Relaxed point defects in CuNi2Al3 (P-3m1)

Each is one defect in a periodic cell, named by the atoms that it adds and removes. Nearby atoms may have rearranged, and its site needn't be the most stable one. Unless it was free, the lattice is the bulk crystal's, which may come from another functional.

One Cu vacancy (Al36Cu11Ni24), relaxed in r2SCAN:
71
Lattice="8.1695 0 -5.0153 -4.0847 7.075 -5.0153 4.0847 7.075 5.0153" pbc="T T T"
Al 4.085 7.075 -7.612
Ni 4.077 4.738 -6.731
Ni 2.065 8.25 -6.731
Ni 6.112 8.237 -6.731
Al 2.032 5.901 -5.867
Al 6.128 5.884 -5.867
Al 4.094 9.44 -5.867
Cu 4.085 7.075 -5.052
Cu 2.042 3.537 -5.015
Cu 6.153 3.508 -5.012
Cu -0.038 7.067 -5.012
Cu 6.139 10.65 -5.012
Al 6.205 1.137 -4.191
Al 0.003 4.703 -4.153
Al 4.097 4.714 -4.167
Al 8.18 4.726 -4.153
Al -2.117 8.208 -4.191
Al 2.034 8.245 -4.167
Al 6.123 8.266 -4.167
Al 4.071 11.796 -4.153
Al 8.167 11.88 -4.191
Ni 4.099 2.345 -3.332
Ni 8.174 2.382 -3.313
Ni -2.024 5.88 -3.313
Ni 2.051 5.888 -3.324
Ni 6.129 5.907 -3.324
Ni -0.019 9.428 -3.332
Ni 4.074 9.43 -3.324
Ni 8.174 9.452 -3.332
Ni 6.105 12.963 -3.313
Al 4.085 0 -2.508
Al -2.042 3.537 -2.508
Al 2.05 3.537 -2.509
Al 6.131 3.544 -2.507
Al 0.003 7.068 -2.507
Al 4.085 7.075 -2.508
Al 8.166 7.082 -2.509
Al 2.038 10.606 -2.509
Al 6.119 10.613 -2.507
Ni 2.065 1.187 -1.702
Ni -0.005 4.698 -1.683
Ni 4.095 4.72 -1.691
Ni 8.188 4.722 -1.683
Ni 2.04 8.243 -1.691
Ni 6.119 8.262 -1.691
Ni 10.194 8.27 -1.702
Ni -0.005 11.768 -1.702
Ni 4.071 11.805 -1.683
Al 4.098 2.354 -0.862
Al -0.01 9.424 -0.862
Al 8.166 9.447 -0.862
Al 0.003 2.27 -0.824
Al 2.046 5.884 -0.849
Al 6.135 5.905 -0.849
Al 10.287 5.942 -0.824
Al 4.073 9.436 -0.849
Al 1.965 13.012 -0.824
Cu 2.03 3.5 -0.003
Cu 6.127 3.537 0
Cu 0 7.075 0
Cu 4.085 7.075 0.037
Cu 8.208 7.083 -0.003
Cu 2.016 10.642 -0.003
Al 4.075 4.71 0.852
Al 6.137 8.249 0.852
Al 2.041 8.265 0.852
Ni 2.057 5.913 1.716
Ni 6.105 5.9 1.716
Ni 4.092 9.412 1.716
Al 2.042 3.537 2.508
Al 4.085 7.075 2.597
